Relaxed structures from a DFT study of a free-standing (001) film of 6 cation layers cut from polar orthorhombic (Pca21) ZrO2; polar axis c, with 1 × (O replaced by N on the positive face and H⁺ added on the negative face) per 27 Å² cell

They can include metastable forms, forms that only their symmetry keeps from distorting, and reference structures, such as a clean host or a free molecule. Many lattices were held, and may come from another functional. Learned potentials proposed many of the starting structures, and made any amorphous part.

A film (1 H, 1 N, 23 O and 12 Zr atoms), relaxed in r2SCAN+rVV10:
37
Lattice="5.0622 0 0 0 5.2732 0 0 0 29.4" pbc="T T F"
O 0.383 3.842 6.986
O 4.612 1.194 7.131
Zr 0.928 0.145 8.065
Zr 4.143 2.87 8.095
O 2.582 4.133 8.896
O 2.447 1.513 8.959
O 4.989 1.652 9.63
N 0.043 4.272 9.562
Zr 3.597 0.22 10.282
Zr 1.447 2.898 10.3
O 2.289 1.388 11.599
O 2.736 4.027 11.563
O 4.647 0.671 12.229
O 0.379 3.307 12.249
Zr 3.715 2.459 12.882
Zr 1.309 5.109 12.87
O 2.716 3.878 14.124
O 2.301 1.238 14.151
O 4.664 1.955 14.764
O 0.357 4.594 14.769
Zr 3.669 0.157 15.398
Zr 1.354 2.8 15.398
O 2.304 1.399 16.704
O 2.701 4.036 16.664
O 4.648 0.67 17.288
O 0.352 3.312 17.29
Zr 1.304 5.109 17.924
Zr 3.741 2.438 17.985
O 2.675 3.886 19.135
O 2.27 1.226 19.236
O 4.673 1.937 19.908
O 0.268 4.553 19.877
Zr 1.442 2.841 20.438
Zr 3.526 0.074 20.489
O 2.572 4.072 21.643
O 2.405 1.488 21.804
H 2.828 2.105 22.414

A film (1 H, 1 N, 23 O and 12 Zr atoms), relaxed in r2SCAN+rVV10:
37
Lattice="5.0622 0 0 0 5.2732 0 0 0 29.3" pbc="T T F"
O 0.396 3.869 6.979
O 4.624 1.222 7.125
Zr 0.942 0.172 8.054
Zr 4.156 2.897 8.091
O 2.46 1.545 8.95
O 2.597 4.165 8.888
O 5.003 1.684 9.624
N 0.058 4.304 9.554
Zr 3.611 0.252 10.272
Zr 1.461 2.932 10.294
O 2.303 1.421 11.587
O 2.752 4.059 11.554
O 4.661 0.706 12.219
O 0.395 3.341 12.243
Zr 3.728 2.492 12.872
Zr 1.323 5.145 12.86
O 2.317 1.274 14.137
O 2.731 3.915 14.116
O 4.676 1.992 14.754
O 0.372 4.636 14.76
Zr 3.682 0.195 15.39
Zr 1.364 2.839 15.386
O 2.317 1.439 16.683
O 2.717 4.073 16.658
O 4.657 0.717 17.292
O 0.364 3.355 17.273
Zr 1.313 5.147 17.919
Zr 3.742 2.492 17.965
O 2.694 3.933 19.132
O 2.289 1.294 19.2
O 0.286 4.593 19.849
O 4.672 1.991 19.937
Zr 3.544 0.148 20.437
Zr 1.464 2.904 20.474
O 2.535 4.19 21.629
O 2.334 1.487 21.803
H 1.936 0.776 22.321
